LaIr2Ge (Cmcm)

LaIr2Ge was modelled from LaPt2Ge (Cmcm; itself a constructed crystal) by replacing Pt by Ir.

Our DFT code relaxed the cell in r2SCAN, with our DFT code's soft PAW datasets, plane waves to 500 eV, Gaussian smearing of 0.1 eV. A copy was also relaxed with the hybrid HSE06 (our DFT code), PBEsol (our DFT code) and the machine-learned potential PET-OMat-S.

Computing times, on virtual CPUs of a shared AMD EPYC server
Method | k-points | One run
r2SCAN (our DFT code) | 10×10×10 | 87 s on 2 CPUs
r2SCAN (VASP) | 10×10×10 | not given
PBEsol (our DFT code) | 10×10×10 | 1.7 min on 1 CPU
mBEEF (VASP) | 10×10×10 | not given
HISS (our DFT code) | 8×8×8 | 82 s on 12 CPUs
HSE06 (our DFT code) | 8×8×8 | 56 s on 12 CPUs
PET-OMat-S | n/a | 1.2 s on 1 CPU
One run is the wall time to compute the 8-atom cell from scratch, at fixed geometry with those k-points, plus any analysis of its bands, orbitals and charges, which differs between methods.

HSE06 tends to make a metal's bands too wide and its moments too large, so a GGA is often nearer to measurement. The density of states is a broadened average over interpolated bands, and can be 20% or more from the value at the Fermi level itself.

The crystal is orthorhombic (Cmcm). Its primitive cell in POSCAR format:
LaIr2Ge
1.0
4.2178 0 0
0 0 4.1642
2.1089 -9.0259 0
Ge La Ir
2 2 4
Direct
0.3235 0.75 0.353
0.6765 0.25 0.647
0.0996 0.75 0.8008
0.9004 0.25 0.1992
0.4608 0.75 0.0785
0.5392 0.25 0.9215
0.7511 0.75 0.4979
0.2489 0.25 0.5021

At 0 K, PBEsol finds no imaginary vibration at the zone centre.

Formation energy (eV/atom): r2SCAN gives −0.866, HSE06 gives −0.916, PBEsol gives −0.750, PET-OMat-S gives −0.779
Volume per atom (Å³): r2SCAN gives 19.82, HSE06 gives 19.65, PBEsol gives 19.39, PET-OMat-S gives 20.13
Bulk modulus (GPa): PBEsol gives 163, PET-OMat-S gives 143
Density of states at E_F (states/eV per atom): r2SCAN gives 0.46, HSE06 gives 0.33, PBEsol gives 0.51
Shear modulus (GPa): PBEsol gives 57, PET-OMat-S gives 51
Debye temperature from elasticity (K): PBEsol gives 263, PET-OMat-S gives 250
Highest phonon at Γ (cm⁻¹): PBEsol gives 276, PET-OMat-S gives 272

It has no band gap in r2SCAN. It has none in HISS or HSE06 either.